Relaxed point defects in Th13Ni2O24 (P4/mmm)

Each is one defect in a periodic cell, named by the atoms that it adds and removes. Nearby atoms may have rearranged, and its site needn't be the most stable one. Unless it was free, the lattice is the bulk crystal's, which may come from another functional.

One O vacancy (Ni20O239Th130), relaxed in r2SCAN:
389
Lattice="7.9071 -3.9535 0 3.9535 7.9071 0 0 0 75.2926" pbc="T T T"
Th 0 0 0
Th 3.954 0 0
Th 7.907 0 0
Th 3.954 3.954 0
Th 7.907 3.954 0
O 3.954 -1.977 1.404
O 7.907 -1.977 1.404
O 1.977 0 1.404
O 5.93 0 1.404
O 3.954 1.977 1.404
O 7.907 1.977 1.404
O 1.977 3.954 1.404
O 5.93 3.954 1.404
O 9.884 3.954 1.404
O 3.954 5.93 1.404
Th 5.93 -1.977 2.804
Th 1.977 1.977 2.804
Th 5.93 1.977 2.804
Th 9.884 1.977 2.804
Th 5.93 5.93 2.804
O 3.954 -1.977 4.208
O 7.907 -1.977 4.208
O 1.977 0 4.208
O 5.93 0 4.208
O 3.954 1.977 4.208
O 7.907 1.977 4.208
O 1.977 3.954 4.208
O 5.93 3.954 4.208
O 9.884 3.954 4.208
O 3.954 5.93 4.208
Th 0 0 5.609
Th 3.954 0 5.609
Th 7.907 0 5.609
Th 3.954 3.954 5.609
Th 7.907 3.954 5.609
O 3.954 -1.977 7.012
O 7.907 -1.977 7.012
O 1.977 0 7.012
O 5.93 0 7.012
O 3.954 1.977 7.012
O 7.907 1.977 7.012
O 1.977 3.954 7.012
O 5.93 3.954 7.012
O 9.884 3.954 7.012
O 3.954 5.93 7.012
Th 5.93 -1.977 8.413
Th 1.977 1.977 8.413
Th 5.93 1.977 8.413
Th 9.884 1.977 8.413
Th 5.93 5.93 8.413
O 3.954 -1.977 9.816
O 7.907 -1.977 9.816
O 1.977 0 9.816
O 5.93 0 9.816
O 3.954 1.977 9.816
O 7.907 1.977 9.816
O 1.977 3.954 9.816
O 5.93 3.954 9.816
O 9.884 3.954 9.816
O 3.954 5.93 9.816
Th 0 0 11.217
Th 3.954 0 11.217
Th 7.907 0 11.217
Th 3.954 3.954 11.217
Th 7.907 3.954 11.217
O 3.954 -1.977 12.62
O 7.907 -1.977 12.62
O 1.977 0 12.62
O 5.93 0 12.62
O 3.954 1.977 12.62
O 7.907 1.977 12.62
O 1.977 3.954 12.62
O 5.93 3.954 12.62
O 9.884 3.954 12.62
O 3.954 5.93 12.62
Th 5.93 -1.977 14.021
Th 1.977 1.977 14.021
Th 5.93 1.977 14.021
Th 9.884 1.977 14.021
Th 5.93 5.93 14.021
O 3.954 -1.977 15.424
O 7.907 -1.977 15.425
O 1.977 0 15.424
O 5.93 0 15.424
O 3.954 1.977 15.424
O 7.907 1.977 15.424
O 1.977 3.954 15.424
O 5.93 3.954 15.424
O 9.884 3.954 15.424
O 3.954 5.93 15.424
Th 0 0 16.825
Th 3.954 0 16.825
Th 7.907 0 16.825
Th 3.954 3.953 16.825
Th 7.907 3.954 16.825
O 3.954 -1.977 18.228
O 7.907 -1.977 18.23
O 1.977 0 18.228
O 5.93 0 18.228
O 3.953 1.977 18.228
O 7.907 1.977 18.228
O 1.977 3.953 18.228
O 5.93 3.954 18.228
O 9.884 3.954 18.228
O 3.953 5.93 18.228
Th 5.93 -1.977 19.629
Th 1.977 1.977 19.629
Th 5.93 1.977 19.629
Th 9.884 1.977 19.629
Th 5.93 5.93 19.629
O 3.953 -1.977 21.032
O 7.907 -1.977 21.036
O 1.976 0 21.032
O 5.931 0 21.032
O 3.954 1.977 21.032
O 7.907 1.976 21.033
O 1.977 3.953 21.032
O 5.93 3.954 21.031
O 9.884 3.954 21.032
O 3.953 5.931 21.033
Th 0 0 22.434
Th 3.954 0 22.433
Th 7.907 0 22.434
Th 3.953 3.953 22.433
Th 7.907 3.954 22.433
O 3.955 -1.976 23.837
O 7.907 -1.977 23.846
O 1.977 0.001 23.835
O 5.931 -0.001 23.835
O 3.952 1.976 23.837
O 7.907 1.977 23.836
O 1.977 3.953 23.836
O 5.93 3.954 23.834
O 9.884 3.954 23.836
O 3.953 5.93 23.836
Th 5.93 -1.978 25.239
Th 1.977 1.978 25.239
Th 5.931 1.975 25.235
Th 9.884 1.977 25.238
Th 5.929 5.932 25.235
O 3.953 -1.976 26.638
O 1.974 0.001 26.637
O 5.933 -0.001 26.637
O 3.954 1.976 26.638
O 7.907 1.972 26.64
O 1.977 3.954 26.638
O 5.93 3.954 26.635
O 9.884 3.954 26.638
O 3.954 5.935 26.64
O 7.907 -1.977 26.667
Th 3.954 0 28.033
Th 7.904 3.95 28.037
Th 3.957 3.957 28.037
Th 7.908 0.001 28.05
Th 3.953 7.907 28.05
O 1.983 0.001 29.435
O 5.924 -0.001 29.435
O 3.955 1.978 29.442
O 7.907 1.972 29.434
O 1.985 3.956 29.437
O 5.93 3.954 29.441
O 9.875 3.951 29.437
O 3.954 5.935 29.434
O 7.906 5.929 29.442
O 7.907 -1.977 29.52
Th 5.892 -1.977 30.833
Th 2.015 1.977 30.833
Th 5.946 1.975 30.849
Th 9.884 1.977 30.848
Th 5.915 5.932 30.849
O 3.936 -1.967 32.241
O 1.941 0.027 32.243
O 5.966 -0.027 32.243
O 9.854 -0.032 32.243
O 3.971 1.967 32.241
O 7.918 1.992 32.219
O 5.93 3.954 32.24
O 9.914 3.985 32.243
O 3.942 5.915 32.219
Th 3.954 0 33.595
Th 7.909 0.029 33.641
Th 3.952 3.955 33.599
Th 7.909 3.952 33.599
Th 3.951 7.878 33.641
Ni 3.977 -1.969 35.687
Ni 7.907 -1.977 35.659
Ni 2.002 0.011 35.69
Ni 5.905 -0.011 35.69
Ni 7.898 1.936 35.662
Ni 3.93 1.969 35.687
Ni 1.992 3.935 35.69
Ni 5.93 3.954 35.674
Ni 9.868 3.972 35.69
Ni 3.962 5.972 35.662
Th 5.931 1.985 37.64
Th 9.884 1.977 37.643
Th 5.929 5.922 37.64
Th 5.931 -1.968 37.662
Th 1.976 1.968 37.662
Ni 7.907 -1.977 39.607
Ni 1.978 -0.015 39.602
Ni 5.929 0.015 39.602
Ni 3.969 1.977 39.605
Ni 7.907 1.978 39.602
Ni 1.979 3.954 39.601
Ni 5.93 3.954 39.601
Ni 9.882 3.953 39.601
Ni 3.954 5.929 39.602
Ni 7.891 5.93 39.605
Th 3.954 0 41.699
Th 7.907 0.002 41.698
Th 3.954 3.954 41.697
Th 7.907 3.954 41.697
Th 3.954 7.905 41.698
O 3.954 -1.977 43.049
O 7.907 -1.977 43.046
O 3.953 1.977 43.049
O 7.907 1.977 43.048
O 1.976 3.954 43.049
O 5.93 3.954 43.049
O 9.885 3.953 43.049
O 3.954 5.93 43.048
O 1.976 0 43.05
O 5.931 0 43.05
Th 5.931 -1.977 44.448
Th 1.976 1.977 44.448
Th 5.93 1.977 44.449
Th 9.884 1.977 44.448
Th 5.931 5.93 44.449
O 3.954 -1.977 45.851
O 7.907 -1.977 45.85
O 1.977 0 45.851
O 5.93 0 45.851
O 3.953 1.977 45.851
O 7.907 1.977 45.851
O 1.977 3.954 45.851
O 5.93 3.954 45.851
O 9.884 3.953 45.851
O 3.954 5.93 45.851
Th 0 0 47.252
Th 3.954 0 47.252
Th 7.907 0 47.252
Th 3.953 3.953 47.252
Th 7.907 3.954 47.252
O 3.954 -1.977 48.655
O 7.907 -1.977 48.655
O 1.977 0 48.655
O 5.93 0 48.655
O 3.954 1.977 48.655
O 7.907 1.977 48.655
O 1.977 3.954 48.655
O 5.93 3.954 48.655
O 9.884 3.954 48.655
O 3.954 5.93 48.655
Th 5.93 -1.977 50.056
Th 1.977 1.977 50.056
Th 5.93 1.977 50.056
Th 9.884 1.977 50.056
Th 5.93 5.93 50.056
O 3.954 -1.977 51.459
O 7.907 -1.977 51.459
O 1.977 0 51.459
O 5.93 0 51.459
O 3.954 1.977 51.459
O 7.907 1.977 51.459
O 1.977 3.954 51.459
O 5.93 3.954 51.459
O 9.884 3.954 51.459
O 3.954 5.93 51.459
Th 0 0 52.86
Th 3.954 0 52.86
Th 7.907 0 52.86
Th 3.954 3.954 52.86
Th 7.907 3.954 52.86
O 3.954 -1.977 54.263
O 7.907 -1.977 54.263
O 1.977 0 54.263
O 5.93 0 54.263
O 3.954 1.977 54.263
O 7.907 1.977 54.263
O 1.977 3.954 54.263
O 5.93 3.954 54.263
O 9.884 3.954 54.263
O 3.954 5.93 54.263
Th 5.93 -1.977 55.664
Th 1.977 1.977 55.664
Th 5.93 1.977 55.664
Th 9.884 1.977 55.664
Th 5.93 5.93 55.664
O 3.954 -1.977 57.067
O 7.907 -1.977 57.067
O 1.977 0 57.067
O 5.93 0 57.067
O 3.954 1.977 57.067
O 7.907 1.977 57.067
O 1.977 3.954 57.067
O 5.93 3.954 57.067
O 9.884 3.954 57.067
O 3.954 5.93 57.067
Th 0 0 58.468
Th 3.954 0 58.468
Th 7.907 0 58.468
Th 3.954 3.954 58.468
Th 7.907 3.954 58.468
O 3.954 -1.977 59.871
O 7.907 -1.977 59.871
O 1.977 0 59.871
O 5.93 0 59.871
O 3.954 1.977 59.871
O 7.907 1.977 59.871
O 1.977 3.954 59.871
O 5.93 3.954 59.871
O 9.884 3.954 59.871
O 3.954 5.93 59.871
Th 5.93 -1.977 61.272
Th 1.977 1.977 61.272
Th 5.93 1.977 61.272
Th 9.884 1.977 61.272
Th 5.93 5.93 61.272
O 3.954 -1.977 62.676
O 7.907 -1.977 62.676
O 1.977 0 62.676
O 5.93 0 62.676
O 3.954 1.977 62.676
O 7.907 1.977 62.676
O 1.977 3.954 62.676
O 5.93 3.954 62.676
O 9.884 3.954 62.676
O 3.954 5.93 62.676
Th 0 0 64.076
Th 3.954 0 64.076
Th 7.907 0 64.076
Th 3.954 3.954 64.076
Th 7.907 3.954 64.076
O 3.954 -1.977 65.48
O 7.907 -1.977 65.48
O 1.977 0 65.48
O 5.93 0 65.48
O 3.954 1.977 65.48
O 7.907 1.977 65.48
O 1.977 3.954 65.48
O 5.93 3.954 65.48
O 9.884 3.954 65.48
O 3.954 5.93 65.48
Th 5.93 -1.977 66.88
Th 1.977 1.977 66.88
Th 5.93 1.977 66.88
Th 9.884 1.977 66.88
Th 5.93 5.93 66.88
O 3.954 -1.977 68.284
O 7.907 -1.977 68.284
O 1.977 0 68.284
O 5.93 0 68.284
O 3.954 1.977 68.284
O 7.907 1.977 68.284
O 1.977 3.954 68.284
O 5.93 3.954 68.284
O 9.884 3.954 68.284
O 3.954 5.93 68.284
Th 0 0 69.685
Th 3.954 0 69.685
Th 7.907 0 69.685
Th 3.954 3.954 69.685
Th 7.907 3.954 69.685
O 3.954 -1.977 71.088
O 7.907 -1.977 71.088
O 1.977 0 71.088
O 5.93 0 71.088
O 3.954 1.977 71.088
O 7.907 1.977 71.088
O 1.977 3.954 71.088
O 5.93 3.954 71.088
O 9.884 3.954 71.088
O 3.954 5.93 71.088
Th 5.93 -1.977 72.489
Th 1.977 1.977 72.489
Th 5.93 1.977 72.489
Th 9.884 1.977 72.489
Th 5.93 5.93 72.489
O 3.954 -1.977 73.892
O 7.907 -1.977 73.892
O 1.977 0 73.892
O 5.93 0 73.892
O 3.954 1.977 73.892
O 7.907 1.977 73.892
O 1.977 3.954 73.892
O 5.93 3.954 73.892
O 9.884 3.954 73.892
O 3.954 5.93 73.892
